Relaxed structures: P2/c ScNbO4(010) on P63mc ZnO(10-10)

2 cells of ScNbO4(010) on 3 of ZnO(10-10), with [001] along [0001]; the film is strained by +2.7% and +0.1% in the plane and −1.0% along its normal. The learned potential PET-MAD placed the film on the substrate, for up to three pairs of terminations. DFT then relaxed up to 6 Å on each side of the interface, with the rest of the substrate held and the rest of the film rigid, and the same atoms of each slab alone.

The strained slab of P2/c ScNbO4(010) alone (16 Nb, 64 O and 16 Sc atoms), relaxed in r2SCAN+rVV10:
96
Lattice="0 5.2019 0 -9.6961 0 0 0 0 34.56" pbc="T T F"
O -5.086 2.091 6.717
O -0.238 2.091 6.717
O -7.611 4.105 6.715
O -2.763 4.105 6.715
Sc -6.35 0.493 7.284
Sc -1.502 0.493 7.284
Nb -8.773 3.098 7.755
Nb -3.925 3.098 7.755
O -7.675 1.518 8.286
O -2.827 1.518 8.286
O -5.016 4.681 8.288
O -0.168 4.681 8.288
O -4.982 2.089 9.468
O -0.134 2.088 9.468
O -7.701 4.117 9.466
O -2.853 4.117 9.466
Nb -8.765 0.501 9.931
Nb -3.917 0.501 9.931
Sc -6.342 3.103 10.647
Sc -1.494 3.103 10.647
O -7.487 1.33 11.035
O -2.639 1.33 11.035
O -5.195 4.874 11.036
O -0.347 4.874 11.036
O -5.203 2.288 12.321
O -0.355 2.288 12.321
O -7.476 3.916 12.325
O -2.628 3.916 12.325
Sc -6.342 0.502 12.679
Sc -1.494 0.502 12.679
Nb -8.767 3.102 13.441
Nb -3.919 3.102 13.441
O -7.711 1.48 13.873
O -2.863 1.48 13.873
O -4.969 4.726 13.873
O -0.121 4.726 13.873
O -4.971 2.125 15.073
O -0.123 2.125 15.073
O -7.713 4.08 15.076
O -2.865 4.08 15.076
Nb -8.767 0.501 15.506
Nb -3.919 0.501 15.506
Sc -6.344 3.102 16.269
Sc -1.495 3.102 16.269
O -7.477 1.315 16.623
O -2.629 1.315 16.623
O -5.204 4.89 16.625
O -0.356 4.89 16.625
O -5.203 2.288 17.934
O -0.355 2.288 17.934
O -7.476 3.916 17.939
O -2.628 3.916 17.939
Sc -6.342 0.502 18.293
Sc -1.494 0.502 18.293
Nb -8.767 3.102 19.055
Nb -3.919 3.102 19.055
O -7.711 1.48 19.487
O -2.863 1.48 19.487
O -4.969 4.726 19.487
O -0.121 4.726 19.487
O -4.971 2.125 20.687
O -0.123 2.125 20.687
O -7.713 4.08 20.69
O -2.865 4.08 20.69
Nb -8.767 0.501 21.12
Nb -3.919 0.501 21.12
Sc -6.344 3.102 21.883
Sc -1.495 3.102 21.883
O -7.477 1.315 22.237
O -2.629 1.315 22.237
O -5.204 4.89 22.239
O -0.356 4.89 22.239
O -5.193 2.272 23.517
O -0.345 2.272 23.517
O -7.488 3.934 23.52
O -2.639 3.934 23.52
Sc -6.342 0.503 23.913
Sc -1.494 0.503 23.913
Nb -8.766 3.102 24.62
Nb -3.918 3.102 24.62
O -7.699 1.524 25.096
O -2.851 1.524 25.096
O -4.984 4.685 25.097
O -0.136 4.685 25.097
O -5.018 2.074 26.264
O -0.17 2.074 26.264
O -7.677 4.128 26.27
O -2.829 4.128 26.27
Nb -8.776 0.498 26.806
Nb -3.928 0.498 26.806
Sc -6.351 3.095 27.259
Sc -1.503 3.095 27.259
O -7.618 1.514 27.846
O -2.77 1.514 27.846
O -5.086 4.688 27.844
O -0.238 4.688 27.844
